Relaxed structures from a DFT study of a free-standing 0.64 nm thick (0001) film of Ru (P63/mmc); 3 atomic layers, with 7.9 O atoms/nm² adsorbed in an ordered layer on the top face

They can include metastable forms, forms that only their symmetry keeps from distorting, and reference structures, such as a clean host or a free molecule. Many lattices were held, and may come from another functional.

A film (1 O and 6 Ru atoms), relaxed in PBEsol:
7
Lattice="4.063 2.3458 0 -1.3543 2.3458 0 0 0 19.3" pbc="T T F"
Ru 0.007 3.101 7.59
Ru 2.661 3.07 7.63
Ru -0.022 1.519 9.628
Ru 1.318 3.857 9.646
Ru -0.124 3.02 11.806
Ru 2.726 3.104 11.757
O 1.367 2.317 12.957

A film (1 O and 6 Ru atoms), relaxed in PBEsol:
7
Lattice="4.063 2.3458 0 -1.3543 2.3458 0 0 0 19.3" pbc="T T F"
Ru 1.369 0.793 7.55
Ru 2.717 3.135 7.584
Ru -0.005 1.563 9.619
Ru 2.731 1.579 9.606
Ru 1.324 0.767 11.682
Ru 2.769 3.165 11.737
O 2.676 1.548 12.899

A film (1 O and 6 Ru atoms), relaxed in r2SCAN:
7
Lattice="4.063 2.3458 0 -1.3543 2.3458 0 0 0 19.3" pbc="T T F"
Ru 1.381 0.8 7.519
Ru 2.714 3.134 7.567
Ru 0.001 1.567 9.618
Ru 2.725 1.576 9.6
Ru 1.316 0.762 11.704
Ru 2.771 3.166 11.751
O 2.674 1.546 12.92
